Relaxed crystal structures

ThVO4Br (Cmcm), relaxed in r2SCAN+rVV10:
{"group": "Cmcm", "cell": {"a": 5.623, "b": 12.181, "c": 7.298}, "sites": [["Th", "4c", 0, 0.0768, 0.25], ["V", "4c", 0, 0.8032, 0.25], ["O", "8f", 0, 0.8968, 0.4312], ["O", "8g", 0.2419, 0.7227, 0.25], ["Br", "4c", 0, 0.4835, 0.25]]}

ThVO4Cl (C2/m), relaxed in r2SCAN+rVV10:
{"group": "C2/m", "cell": {"a": 10.242, "b": 7.212, "c": 6.793, "beta": 105.45}, "sites": [["Th", "4i", 0.2338, 0, 0.1293], ["V", "4i", 0.3633, 0, 0.73], ["O", "4i", 0.2834, 0, 0.4799], ["O", "4i", 0.4682, 0, 0.2321], ["O", "8j", 0.1889, 0.3179, 0.1404], ["Cl", "4i", 0.0183, 0, 0.7621]]}

ThVO4Br (C2/m), relaxed in r2SCAN+rVV10:
{"group": "C2/m", "cell": {"a": 10.459, "b": 7.168, "c": 6.848, "beta": 105.01}, "sites": [["Th", "4i", 0.2419, 0, 0.1355], ["V", "4i", 0.3645, 0, 0.7323], ["O", "4i", 0.2893, 0, 0.4832], ["O", "4i", 0.4705, 0, 0.2284], ["O", "8j", 0.1875, 0.3172, 0.1387], ["Br", "4i", 0.0198, 0, 0.7533]]}

ThVO4Br (P-1), relaxed in r2SCAN+rVV10:
{"group": "P-1", "cell": {"a": 6.164, "b": 6.496, "c": 6.829, "alpha": 103.32, "beta": 101.04, "gamma": 68.96}, "sites": [["Th", "2i", 0.2406, 0.2436, 0.1353], ["V", "2i", 0.3812, 0.3488, 0.7308], ["O", "2i", 0.3144, 0.2658, 0.4811], ["O", "2i", 0.4465, 0.4925, 0.2299], ["O", "2i", 0.8687, 0.5168, 0.1463], ["O", "2i", 0.4932, 0.871, 0.1331], ["Br", "2i", 0.0562, -0.0166, 0.7512]]}

GeVO4F (P21/m), relaxed in r2SCAN+rVV10:
{"group": "P2_1/m", "cell": {"a": 11.35, "b": 3.567, "c": 4.226, "beta": 90.45}, "sites": [["V", "2e", 0.1028, 0.25, 0.8926], ["Ge", "2e", 0.4011, 0.25, 0.9155], ["O", "2e", 0.1045, 0.25, 0.52], ["O", "2e", 0.9314, 0.25, 0.0039], ["O", "2e", 0.2525, 0.25, 1.0084], ["O", "2e", 0.5657, 0.25, 0.0056], ["F", "2e", 0.403, 0.25, 0.5029]]}

NbVO5 (Cm), relaxed in r2SCAN+rVV10:
{"group": "Cm", "cell": {"a": 12.271, "b": 3.695, "c": 4.006, "beta": 90.82}, "sites": [["V", "2a", 0.099, 0, 0.9], ["Nb", "2a", 0.3933, 0, 0.0725], ["O", "2a", 0.0959, 0, 0.5042], ["O", "2a", 0.391, 0, 0.5145], ["O", "2a", 0.2382, 0, 0.9971], ["O", "2a", 0.9365, 0, -0.0012], ["O", "2a", 0.5677, 0, -0.0101]]}

TaVO5 (P4/n), relaxed in r2SCAN+rVV10:
{"group": "P4/n", "origin": 2, "cell": {"a": 6.674, "c": 3.968}, "sites": [["Ta", "2c", 0.25, 0.25, 0.2911], ["V", "2a", 0.25, 0.75, 0], ["O", "2c", 0.25, 0.25, 0.7496], ["O", "8g", 0.0428, 0.7032, 0.7613]]}
